Relaxed surfaces of YNb3O9 (Pmc21)

Miller indices refer to the conventional cell with roughly a = 8.6 Å, b = 5.3 Å, c = 7.5 Å. A slab's termination, or an adsorbate's site, needn't be the most stable one. Unless it was free, the lattice is the bulk crystal's, which may come from another functional.

A (210) slab (24 Nb, 72 O and 8 Y atoms), relaxed in r2SCAN with the first 42 atoms held:
104
Lattice="7.5239 0 0 0 13.6463 0 0 0 28.1053" pbc="T T F"
Nb 1.842 4.309 12.046
Nb 5.604 4.332 12.027
O 5.073 6.113 12.038
O 3.627 8.505 11.993
O 2.241 6.109 12.092
Y 3.702 1.419 12.204
O 3.691 3.653 12.287
Nb 1.559 7.967 12.424
Nb 5.321 8.059 12.351
O 7.452 12.374 12.488
Y 7.464 0.962 12.571
O 1.311 9.914 12.737
O 6.003 9.918 12.683
Nb 1.842 11.695 12.748
Nb 5.604 11.718 12.729
O 7.389 7.522 12.782
O 2.116 0.117 13.248
O 5.271 0.131 13.237
O 3.691 11.317 13.335
O 1.311 3.932 13.787
O 6.003 3.986 13.795
O 2.241 7.889 14.31
O 5.073 7.942 14.319
O 7.452 0.558 14.77
O 1.509 11.744 14.868
O 5.878 11.757 14.857
O 3.627 4.353 15.323
Nb 1.842 0.157 15.376
Nb 5.604 0.18 15.358
O 2.241 1.957 15.422
O 5.073 1.961 15.368
Y 3.702 10.913 15.534
O 3.691 13.147 15.617
Nb 5.321 3.907 15.681
Nb 1.559 3.815 15.755
O 7.452 8.222 15.818
Y 7.464 10.456 15.901
O 6.003 5.766 16.013
O 7.389 3.37 16.112
O 1.311 5.762 16.068
Nb 1.842 7.543 16.078
Nb 5.604 7.566 16.059
O 2.383 3.112 7.844
O 5.019 3.096 7.835
O 7.47 8.414 7.968
O 3.704 8.103 8.335
O 1.687 6.328 8.363
O 5.737 6.327 8.359
O 3.685 12.373 8.439
O 1.981 10.255 8.455
O 5.445 10.272 8.472
Y 3.698 4.89 8.561
Nb 1.739 8.237 8.658
Nb 5.629 8.235 8.651
O 1.589 0.372 8.826
O 5.835 0.367 8.852
Nb 1.792 12.027 9.048
O 7.455 11.957 8.977
Nb 5.425 12.058 9.043
O 7.463 2.796 9.162
Y 7.469 5.029 9.229
Nb 1.854 2.181 9.289
Nb 5.55 2.187 9.289
O 3.703 1.758 10.006
O 2.128 4.249 10.042
O 5.254 4.241 10.03
O 5.929 8.24 10.442
O 1.404 8.224 10.453
O 2.192 12.021 10.917
O 5.111 12.058 10.924
O 7.453 4.699 11.441
O 1.516 2.148 11.493
O 5.884 2.173 11.508
O 2.122 9.702 16.598
O 5.278 9.727 16.613
O 3.691 7.176 16.664
O 1.349 13.463 17.181
O 5.954 13.5 17.188
O 2.167 3.635 17.663
O 5.166 3.651 17.652
O 1.492 7.634 18.076
O 5.89 7.626 18.063
O 7.465 10.117 18.1
Nb 1.788 9.688 18.816
Nb 5.616 9.694 18.816
Y 3.707 6.846 18.876
O 3.701 9.079 18.944
Nb 1.663 13.463 19.063
Nb 5.554 13.494 19.058
O 3.693 13.564 19.128
O 2.073 11.508 19.253
O 5.351 11.502 19.279
Nb 5.501 3.638 19.447
Nb 1.867 3.64 19.455
Y 7.46 6.985 19.544
O 1.683 1.603 19.633
O 5.743 1.62 19.65
O 1.975 5.548 19.746
O 5.449 5.547 19.742
O 7.447 13.148 19.666
O 7.466 3.772 19.77
O 3.708 3.46 20.138
O 1.257 8.778 20.27
O 6.145 8.763 20.261

A (001) slab (12 Nb, 36 O and 4 Y atoms), relaxed in r2SCAN with the first 22 atoms held:
52
Lattice="5.3226 0 0 0 8.5383 0 0 0 30.4223" pbc="T T F"
O 4.059 2.807 12.858
O 4.059 5.731 12.858
O 3.965 0 13.056
Nb 0.059 4.269 13.105
Nb 2.676 1.685 13.388
Nb 2.676 6.853 13.388
O 1.375 0 13.663
O 1.301 2.847 13.788
O 1.301 5.691 13.788
Y 5.029 0 15.248
O 3.338 1.463 15.237
O 4.692 4.269 15.174
O 3.338 7.076 15.237
O 1.264 2.807 16.62
O 1.264 5.731 16.62
O 1.358 0 16.818
Nb 5.264 4.269 16.867
Nb 2.646 1.685 17.15
Nb 2.646 6.853 17.15
O 3.947 0 17.425
O 4.022 2.847 17.55
O 4.022 5.691 17.55
O 4.778 4.269 7.5
O 1.513 2.854 8.956
O 1.513 5.685 8.956
Nb 0.033 4.269 9.093
O 1.569 0 9.305
Nb 2.662 1.658 9.727
Nb 2.662 6.881 9.727
O 4.196 2.722 9.788
O 4.196 5.817 9.788
O 3.945 0 9.951
Y 0.256 0 11.351
O 0.609 4.269 11.435
O 1.938 1.537 11.486
O 1.938 7.001 11.486
Y 0.314 0 18.937
O 0.729 4.269 18.941
O 1.961 1.49 19.013
O 1.961 7.048 19.013
O 3.933 2.936 20.44
O 3.933 5.602 20.44
O 3.924 0 20.516
Nb 0.045 4.269 20.548
Nb 2.591 1.739 20.998
Nb 2.591 6.8 20.998
O 1.35 0 21.187
O 1.113 2.838 21.457
O 1.113 5.701 21.457
Y 4.857 0 22.447
O 3.363 1.485 22.675
O 3.363 7.053 22.675

A (110) slab (18 Nb, 54 O and 6 Y atoms), relaxed in r2SCAN with the first 26 atoms held:
78
Lattice="7.5239 0 0 0 10.0614 0 0 0 28.3532" pbc="T T F"
O 7.452 2.139 12.167
O 2.116 3.702 12.424
O 5.271 3.712 12.409
Nb 1.842 1.584 12.637
Nb 5.604 1.6 12.611
O 3.627 8.386 12.98
O 6.003 9.948 13.164
O 1.311 9.962 13.216
O 3.691 1.423 13.316
Nb 5.321 8.084 13.465
Nb 1.559 8.022 13.565
O 7.452 4.622 13.714
O 5.073 6.144 13.814
O 2.241 6.158 13.867
O 7.389 7.719 14.05
Nb 1.842 4.444 14.419
Nb 5.604 4.46 14.394
O 1.509 2.333 14.621
O 5.878 2.342 14.607
O 3.691 3.905 14.864
O 2.241 8.572 15.371
O 5.073 8.625 15.361
Y 3.702 1.769 15.525
Y 7.464 1.459 16.022
O 1.311 4.665 16.186
O 6.003 4.718 16.176
O 1.938 5.83 7.938
O 5.383 5.829 7.939
O 1.851 2.6 7.965
O 5.479 2.596 7.955
O 3.689 0.736 8.328
O 7.455 0.817 8.72
Nb 1.817 4.314 8.834
Nb 5.513 4.311 8.834
O 5.465 9.006 8.846
Nb 1.936 0.906 8.91
Nb 5.583 0.905 8.9
O 1.856 9.006 8.896
O 7.428 3.907 9.297
O 7.427 7.057 9.29
O 3.669 4.038 9.566
Nb 5.599 7.368 9.731
Nb 1.717 7.366 9.768
O 3.658 6.959 10.02
O 1.646 5.344 10.54
O 5.699 5.35 10.531
O 2.154 1.37 10.706
O 5.282 1.382 10.676
O 1.419 7.791 11.538
O 5.861 7.817 11.493
Y 7.442 4.318 11.569
Y 3.681 5.171 11.593
O 7.453 9.418 16.568
O 2.099 0.891 16.809
O 5.294 0.904 16.81
Nb 1.825 8.975 17.137
Nb 5.598 8.977 17.124
O 1.297 7.21 17.576
O 6.079 7.208 17.551
O 3.694 8.683 17.692
O 3.672 5.743 17.92
Nb 1.792 5.116 18.205
Nb 5.554 5.129 18.207
O 7.455 1.694 18.322
O 2.115 3.397 18.638
O 5.249 3.401 18.621
O 7.435 5.164 18.602
O 1.437 9.365 19.114
O 5.939 9.374 19.095
O 3.686 1.156 19.23
Nb 5.617 1.4 19.24
Nb 1.756 1.394 19.256
Y 7.448 7.484 19.348
Y 3.663 7.445 19.461
O 1.901 6.261 19.844
O 5.446 6.284 19.831
O 1.422 1.62 20.905
O 5.958 1.625 20.888
